Relaxed structures from a DFT study of the etch step (*Si)2(*SiF)SiF + HF(g) → (*Si)2SiF2 + *SiHF (HF breaking the Si-Si dimer bond; doped with P; P in place of a subsurface Si, two bonds from the site) on Si(100)-(2×1), with one F on each dimer atom

They can include metastable forms, forms that only their symmetry keeps from distorting, and reference structures, such as a clean host or a free molecule. Many lattices were held, and may come from another functional. Learned potentials proposed many of the starting structures, and made any amorphous part.

A slab (9 F, 17 H, 1 P and 55 Si atoms, net moment 1 μB), relaxed in r2SCAN+rVV10 with the first 32 atoms held:
82
Lattice="10.8715 0 0 0 10.8715 0 0 0 25" pbc="T T F"
H 0.806 0.806 6.004
H 6.24 0.804 6
H 1.912 1.912 6.004
H 7.35 1.914 6
H 3.523 3.523 6.004
H 8.957 3.522 6
H 4.63 4.63 6.004
H 10.068 4.632 6
H 0.804 6.24 6
H 6.241 6.241 6.004
H 1.914 7.35 6
H 7.348 7.348 6.004
H 3.522 8.957 6
H 8.959 8.959 6.004
H 4.632 10.068 6
H 10.066 10.066 6.004
Si 0 0 6.927
Si 5.436 0 6.927
Si 2.718 2.718 6.927
Si 8.154 2.718 6.927
Si 0 5.436 6.927
Si 5.436 5.436 6.927
Si 2.718 8.154 6.927
Si 8.154 8.154 6.927
Si 4.077 1.359 8.286
Si 9.513 1.359 8.286
Si 1.359 4.077 8.286
Si 6.795 4.077 8.286
Si 4.077 6.795 8.286
Si 9.513 6.795 8.286
Si 1.359 9.513 8.286
Si 6.795 9.513 8.286
Si 8.138 0.013 9.636
Si 5.464 2.697 9.642
Si 10.859 2.734 9.637
Si 8.177 5.405 9.639
Si 2.697 5.465 9.641
Si 0.014 8.136 9.637
Si 5.404 8.176 9.639
Si 2.734 10.86 9.636
Si 1.361 1.362 10.925
Si 4.062 4.063 10.919
Si 6.809 6.807 10.908
Si 9.51 9.509 10.921
Si 6.796 1.35 11.049
Si 9.524 4.075 11.05
Si 4.076 9.526 11.046
Si 1.349 6.791 11.051
P 5.44 5.436 12.158
Si 0 10.869 12.242
Si 2.711 2.721 12.269
Si 8.152 8.152 12.257
Si 5.432 0.005 12.442
Si 8.158 2.715 12.411
Si 2.719 8.156 12.405
Si 0.004 5.427 12.45
Si 6.72 4.164 13.604
Si 4.166 6.716 13.592
Si 9.573 1.309 13.706
Si 4.011 1.4 13.716
Si 1.4 4.013 13.737
Si 9.472 6.854 13.708
Si 6.854 9.473 13.703
Si 1.31 9.565 13.701
Si 4.922 3.249 14.813
Si 3.235 4.95 14.838
Si 7.64 5.949 14.836
Si 5.943 7.644 14.831
Si 2.21 0.484 14.922
Si 0.497 2.197 14.934
Si 10.375 8.666 14.9
Si 8.664 10.376 14.897
F 5.416 2.915 16.324
F 7.955 5.442 16.325
F 2.944 5.522 16.306
F 5.438 7.972 16.319
F 2.631 0.005 16.394
F 0.045 2.587 16.42
F 10.758 8.272 16.408
F 8.26 10.766 16.402
F 2.84 2.748 17.029
H 3.708 2.625 17.339

A slab (9 F, 17 H, 1 P and 55 Si atoms, net moment 1 μB), relaxed in r2SCAN+rVV10 with the first 32 atoms held:
82
Lattice="10.8715 0 0 0 10.8715 0 0 0 25" pbc="T T F"
H 0.806 0.806 6.004
H 6.24 0.804 6
H 1.912 1.912 6.004
H 7.35 1.914 6
H 3.523 3.523 6.004
H 8.957 3.522 6
H 4.63 4.63 6.004
H 10.068 4.632 6
H 0.804 6.24 6
H 6.241 6.241 6.004
H 1.914 7.35 6
H 7.348 7.348 6.004
H 3.522 8.957 6
H 8.959 8.959 6.004
H 4.632 10.068 6
H 10.066 10.066 6.004
Si 0 0 6.927
Si 5.436 0 6.927
Si 2.718 2.718 6.927
Si 8.154 2.718 6.927
Si 0 5.436 6.927
Si 5.436 5.436 6.927
Si 2.718 8.154 6.927
Si 8.154 8.154 6.927
Si 4.077 1.359 8.286
Si 9.513 1.359 8.286
Si 1.359 4.077 8.286
Si 6.795 4.077 8.286
Si 4.077 6.795 8.286
Si 9.513 6.795 8.286
Si 1.359 9.513 8.286
Si 6.795 9.513 8.286
Si 8.137 0.014 9.636
Si 5.465 2.697 9.641
Si 10.859 2.734 9.636
Si 8.178 5.405 9.64
Si 2.698 5.464 9.641
Si 0.014 8.135 9.636
Si 5.406 8.176 9.64
Si 2.734 10.86 9.636
Si 1.362 1.363 10.922
Si 4.062 4.062 10.916
Si 6.81 6.807 10.908
Si 9.51 9.509 10.918
Si 6.797 1.351 11.048
Si 9.526 4.076 11.048
Si 1.349 6.792 11.048
Si 4.076 9.526 11.045
P 5.44 5.435 12.154
Si -0.001 10.87 12.236
Si 2.712 2.721 12.266
Si 8.154 8.152 12.253
Si 5.433 0.005 12.44
Si 8.16 2.715 12.407
Si 0.005 5.429 12.448
Si 2.718 8.157 12.4
Si 6.721 4.163 13.596
Si 4.164 6.715 13.585
Si 9.572 1.308 13.7
Si 4.012 1.401 13.714
Si 1.401 4.014 13.732
Si 9.474 6.856 13.704
Si 6.856 9.474 13.7
Si 1.309 9.565 13.693
Si 4.927 3.248 14.81
Si 3.239 4.949 14.832
Si 7.64 5.95 14.827
Si 5.943 7.642 14.823
Si 2.208 0.484 14.914
Si 0.496 2.197 14.925
Si 10.376 8.668 14.894
Si 8.665 10.377 14.893
F 5.432 2.916 16.316
F 7.957 5.445 16.317
F 2.946 5.52 16.301
F 5.436 7.967 16.31
F 2.622 0.006 16.388
F 0.045 2.583 16.412
F 10.762 8.278 16.402
F 8.266 10.764 16.4
F 2.826 2.749 16.985
H 3.659 2.618 17.375

A slab (9 F, 17 H, 1 P and 55 Si atoms, net moment 1 μB), relaxed in r2SCAN+rVV10 with the first 32 atoms held:
82
Lattice="10.8715 0 0 0 10.8715 0 0 0 25" pbc="T T F"
H 0.806 0.806 6.004
H 6.24 0.804 6
H 1.912 1.912 6.004
H 7.35 1.914 6
H 3.523 3.523 6.004
H 8.958 3.522 6
H 4.63 4.63 6.004
H 10.068 4.632 6
H 0.804 6.24 6
H 6.241 6.241 6.004
H 7.348 7.348 6.004
H 1.914 7.35 6
H 3.522 8.958 6
H 8.959 8.959 6.004
H 4.632 10.068 6
H 10.066 10.066 6.004
Si 0 0 6.927
Si 5.436 0 6.927
Si 2.718 2.718 6.927
Si 8.154 2.718 6.927
Si 0 5.436 6.927
Si 5.436 5.436 6.927
Si 2.718 8.154 6.927
Si 8.154 8.154 6.927
Si 4.077 1.359 8.286
Si 9.513 1.359 8.286
Si 1.359 4.077 8.286
Si 6.795 4.077 8.286
Si 4.077 6.795 8.286
Si 9.513 6.795 8.286
Si 1.359 9.513 8.286
Si 6.795 9.513 8.286
Si 8.14 0.012 9.64
Si 5.47 2.694 9.639
Si 10.87 2.729 9.636
Si 8.164 5.408 9.638
Si 2.694 5.47 9.638
Si 0.01 8.142 9.637
Si 5.41 8.164 9.642
Si 2.731 10.87 9.633
Si 4.064 4.066 10.897
Si 6.791 6.785 10.945
Si 9.51 9.51 10.931
Si 1.382 1.377 10.95
Si 9.52 4.074 11.015
Si 1.349 6.803 11.049
Si 4.082 9.533 11.016
Si 6.801 1.352 11.056
Si 0.01 0.004 12.25
P 5.408 5.402 12.2
Si 2.75 2.748 12.284
Si 8.147 8.144 12.27
Si 8.179 2.726 12.397
Si 10.847 5.432 12.41
Si 2.725 8.189 12.382
Si 5.429 10.861 12.427
Si 6.746 4.165 13.613
Si 4.178 6.773 13.586
Si 9.564 1.304 13.705
Si 4.021 1.393 13.707
Si 1.359 4.008 13.682
Si 9.48 6.851 13.713
Si 6.86 9.482 13.713
Si 1.315 9.563 13.709
Si 7.649 5.953 14.845
Si 5.961 7.654 14.846
Si 2.21 0.495 14.909
Si 0.491 2.199 14.908
Si 2.682 5.503 14.874
Si 10.38 8.664 14.902
Si 8.68 10.364 14.903
Si 5.552 2.64 14.967
F 6.731 1.592 15.334
F 1.719 6.617 15.503
F 3.408 4.818 16.115
H 5.082 3.177 16.256
F 7.961 5.434 16.332
F 5.429 7.964 16.329
F 2.616 0.122 16.417
F 0.115 2.617 16.411
F 10.689 8.342 16.44
F 8.374 10.659 16.448
